Relaxed structures from a DFT study of the gas-phase silylation Rh(EtCp)(chd) + SiH4 → Rh(SiH3)(chd) + EtCpH; EtCpH: 1-ethylcyclopentadiene, chd: 1,3-cyclohexadiene

They can include metastable forms and fragments. Learned potentials proposed many of the starting structures.

A free molecule (6 C, 11 H, 1 Rh and 1 Si atoms, singlet), relaxed in ωB97X-D3(BJ):
19
pbc="F F F"
Rh -0.768 -1.015 0.306
C 0.512 0.243 1.237
H 0.352 0.539 2.277
C 1.422 -0.843 0.898
H 1.8 -1.487 1.697
C 1.595 -1.202 -0.418
H 2.111 -2.144 -0.633
C 1.325 -0.288 -1.594
H 2.264 -0.129 -2.153
H 0.648 -0.806 -2.298
C 0.717 1.056 -1.166
H 1.516 1.801 -1.001
H 0.077 1.456 -1.967
C -0.081 0.919 0.12
H -0.754 1.754 0.345
Si -2.788 -0.134 0.957
H -3.703 -1.156 1.573
H -2.66 0.955 1.978
H -3.586 0.481 -0.157

An intermediate (13 C, 21 H, 1 Rh and 1 Si atoms, singlet), relaxed in ωB97X-D3(BJ):
36
pbc="F F F"
Rh -1.027 -0.085 -0.441
C 0.797 0.068 3.033
H 1.705 -0.533 2.868
H 0.824 0.919 2.337
H 0.841 0.46 4.061
C -0.468 -0.758 2.822
H -0.477 -1.613 3.522
H -1.357 -0.155 3.069
C -0.622 -1.296 1.424
C 0.409 -1.595 0.491
H 1.47 -1.4 0.638
C -0.178 -2.209 -0.667
H 0.358 -2.566 -1.545
C -1.576 -2.271 -0.474
H -2.309 -2.675 -1.17
C -1.863 -1.668 0.798
H -2.849 -1.58 1.254
C 0.168 1.636 -0.918
H -0.351 2.577 -0.716
C 1.56 1.584 -0.41
H 1.815 2.236 0.432
C 2.496 0.806 -0.968
H 3.517 0.81 -0.571
C 2.18 -0.148 -2.09
H 2.051 -1.154 -1.657
H 3.045 -0.236 -2.768
C 0.934 0.248 -2.898
H 0.542 -0.624 -3.445
H 1.238 0.979 -3.671
C -0.166 0.927 -2.102
H -0.959 1.347 -2.726
Si -2.154 1.575 0.672
H -3.39 1.068 1.342
H -2.309 0.436 -1.147
H -2.58 2.746 -0.148
H -1.313 2.145 1.77
